Relaxed surfaces of Ag2GaInS4 (I-42m)

Miller indices refer to the conventional cell with roughly a = 5.5 Å, c = 12.2 Å. A slab's termination, or an adsorbate's site, needn't be the most stable one. Unless it was free, the lattice is the bulk crystal's, which may come from another functional.

A (001) slab (6 Ag, 3 Ga, 3 In and 12 S atoms), relaxed in r2SCAN:
24
Lattice="5.5009 0 0 0 5.5009 0 0 0 32.6186" pbc="T T F"
Ag 0 2.75 8.325
S 3.995 1.051 8.815
S 1.505 4.449 8.815
Ga 0 0 10.233
In 2.75 2.75 10.216
S 1.252 1.335 11.631
S 4.249 4.166 11.631
Ag 2.75 0 13.199
Ag 0 2.75 13.346
S 4.019 1.439 14.916
S 1.481 4.062 14.916
In 0 0 16.309
Ga 2.75 2.75 16.309
S 1.481 1.439 17.702
S 4.019 4.062 17.702
Ag 0 2.75 19.273
Ag 2.75 0 19.419
S 4.249 1.335 20.987
S 1.252 4.166 20.987
Ga 0 0 22.385
In 2.75 2.75 22.403
S 1.505 1.051 23.803
S 3.995 4.449 23.803
Ag 0 2.75 24.294

A (001) slab (6 Ag, 3 Ga, 3 In and 12 S atoms), relaxed in r2SCAN with the first 12 atoms held:
24
Lattice="5.5009 0 0 0 5.5009 0 0 0 30.9749" pbc="T T F"
Ag 2.75 0 11.629
Ag 0 2.75 11.629
S 4.041 1.46 13.273
S 1.46 4.041 13.273
In 0 0 14.666
Ga 2.75 2.75 14.666
S 1.46 1.46 16.058
S 4.041 4.041 16.058
Ag 2.75 0 17.702
Ag 0 2.75 17.702
S 4.211 1.29 19.346
S 1.29 4.211 19.346
S 4.228 1.273 7.28
S 1.273 4.228 7.28
Ga 0 0 8.639
In 2.75 2.75 8.554
S 1.304 1.304 10.083
S 4.197 4.197 10.083
Ga 0 0 20.716
In 2.75 2.75 20.718
S 1.287 1.287 22.164
S 4.214 4.214 22.164
Ag 2.75 0 23.707
Ag 0 2.75 23.707

A (102) slab (12 Ag, 6 Ga, 6 In and 24 S atoms), relaxed in r2SCAN:
48
Lattice="5.5009 0 0 0 16.3877 0 0 0 24.887" pbc="T T F"
S 1.536 3.986 6.846
S 1.641 12.029 6.928
S 1.377 8.359 7.374
S 1.193 16.381 7.483
Ag 2.334 6.07 7.809
Ag 2.361 14.171 7.827
In 2.432 2.065 7.915
Ga 2.449 10.262 7.887
Ag 0.326 4.209 9.036
Ag 0.254 12.416 8.981
S 4.172 10.345 9.324
Ga 0.001 0.018 9.419
S 4.362 2.037 9.437
In 5.497 8.211 9.433
S 4.259 14.497 9.46
S 4.122 6.169 9.589
S 1.343 0.193 11.291
Ag 2.761 2.317 11.415
S 1.452 4.494 11.385
S 1.535 8.279 11.403
Ga 2.796 6.357 11.47
Ag 2.768 10.526 11.459
S 1.259 12.562 11.478
In 2.772 14.539 11.468
In 0.021 4.503 13.419
S 4.009 6.48 13.409
Ag 0.017 8.516 13.428
Ga 0.046 12.685 13.417
Ag 0.011 0.338 13.472
S 4.285 10.763 13.484
S 4.203 14.548 13.502
S 4.094 2.461 13.596
S 1.372 12.873 15.298
S 1.509 4.545 15.427
S 1.612 0.618 15.45
Ga 2.752 2.636 15.469
In 2.747 10.831 15.454
S 1.422 8.697 15.563
Ag 3.004 6.626 15.906
Ag 3.077 14.833 15.851
In 5.182 0.589 16.972
Ga 5.199 8.78 17
Ag 5.112 4.871 17.06
Ag 5.084 12.972 17.078
S 3.944 2.661 17.404
S 4.127 10.683 17.513
S 4.391 7.014 17.959
S 4.286 15.057 18.041

A (103) slab (16 Ag, 8 Ga, 8 In and 32 S atoms), relaxed in r2SCAN with the first 22 atoms held:
64
Lattice="10.6079 0 0 2.8525 10.6255 0 0 0 27.4426" pbc="T T F"
S 4.186 3.06 11.633
S 5.612 8.373 11.633
Ag 5.928 1.256 12.091
Ag 7.354 6.569 12.091
S 8.251 2.145 12.65
S 9.677 7.458 12.65
In 9.806 0.215 12.906
In 11.232 5.528 12.906
S 1.51 1.107 13.162
S 2.936 6.42 13.162
Ag 4.502 4.487 13.721
Ag 5.928 9.8 13.721
S 6.913 5.175 14.179
S 8.339 10.488 14.179
Ga 8.379 3.446 14.536
Ga 9.806 8.759 14.536
S 10.515 4.209 14.893
S 11.941 9.521 14.893
Ag 1.649 2.405 15.352
Ag 3.075 7.718 15.352
S 3.972 3.293 15.911
S 5.399 8.606 15.911
S 5.222 3.154 7.606
S 6.39 8.136 7.714
S 8.585 1.833 7.934
S 10.003 7.113 8.031
Ag 3.186 2.125 8.12
Ga 6.519 1.54 8.521
Ga 7.925 6.811 8.575
Ag 9.667 0.234 9.306
Ag 11.578 5.794 9.31
S 3.412 6.427 9.3
S 1.719 0.89 9.462
In 6.272 9.661 9.595
In 4.917 4.551 9.716
S 8.656 10.545 9.9
S 7.336 5.14 9.999
Ag 8.799 2.962 10.206
Ag 10.145 8.328 10.22
S 11.122 3.967 10.946
S 12.511 9.207 11.037
Ga 2.043 2.303 11.294
Ga 3.507 7.566 11.252
In 5.563 1.381 16.14
In 6.886 6.644 16.201
S 9.262 7.411 16.321
S 7.902 2.161 16.391
Ag 9.291 0.017 17.239
Ag 10.643 5.331 17.257
S 1.184 0.927 17.385
S 2.5 6.304 17.39
Ga 4.129 4.704 17.765
Ga 5.627 9.872 17.826
Ag 10.031 8.76 18.142
S 7.848 10.49 18.066
Ag 8.088 3.9 18.168
S 6.174 5.505 18.26
In 1.22 2.904 18.835
In 2.872 8.235 18.913
Ag 4.448 1.751 19.343
S 10.065 4.33 19.501
S 11.691 9.675 19.557
S 5.07 8.808 19.696
S 3.358 3.781 19.753
